Relaxed crystal structures

Ta3Nb2Re (Cmmm), relaxed in r2SCAN:
{"group": "Cmmm", "cell": {"a": 4.574, "b": 13.801, "c": 6.574}, "sites": [["Ta", "4k", 0, 0, 0.2577], ["Ta", "8n", 0, 0.3309, 0.2592], ["Nb", "2b", 0.5, 0, 0], ["Nb", "2c", 0.5, 0, 0.5], ["Nb", "4i", 0, 0.1669, 0], ["Re", "4j", 0, 0.1672, 0.5]]}

TaPt6Zn (P4/mmm), relaxed in r2SCAN:
{"group": "P4/mmm", "cell": {"a": 3.951, "c": 7.786}, "sites": [["Ta", "1a", 0, 0, 0], ["Pt", "1c", 0.5, 0.5, 0], ["Pt", "1d", 0.5, 0.5, 0.5], ["Pt", "4i", 0, 0.5, 0.2473], ["Zn", "1b", 0, 0, 0.5]]}

TaPt6Zn (Fm-3m), relaxed in r2SCAN:
{"group": "Fm-3m", "cell": {"a": 7.862}, "sites": [["Ta", "4a", 0, 0, 0], ["Zn", "4b", 0.5, 0.5, 0.5], ["Pt", "24d", 0, 0.25, 0.25]]}

TaPt6Zn (P4/mmm), relaxed in r2SCAN:
{"group": "P4/mmm", "cell": {"a": 5.577, "c": 3.904}, "sites": [["Ta", "1a", 0, 0, 0], ["Zn", "1c", 0.5, 0.5, 0], ["Pt", "2f", 0, 0.5, 0], ["Pt", "4k", 0.2471, 0.2471, 0.5]]}

TaPt6Zn (P4/mmm), relaxed in PBEsol:
{"group": "P4/mmm", "cell": {"a": 5.545, "c": 3.89}, "sites": [["Ta", "1a", 0, 0, 0], ["Zn", "1c", 0.5, 0.5, 0], ["Pt", "2f", 0, 0.5, 0], ["Pt", "4k", 0.2473, 0.2473, 0.5]]}
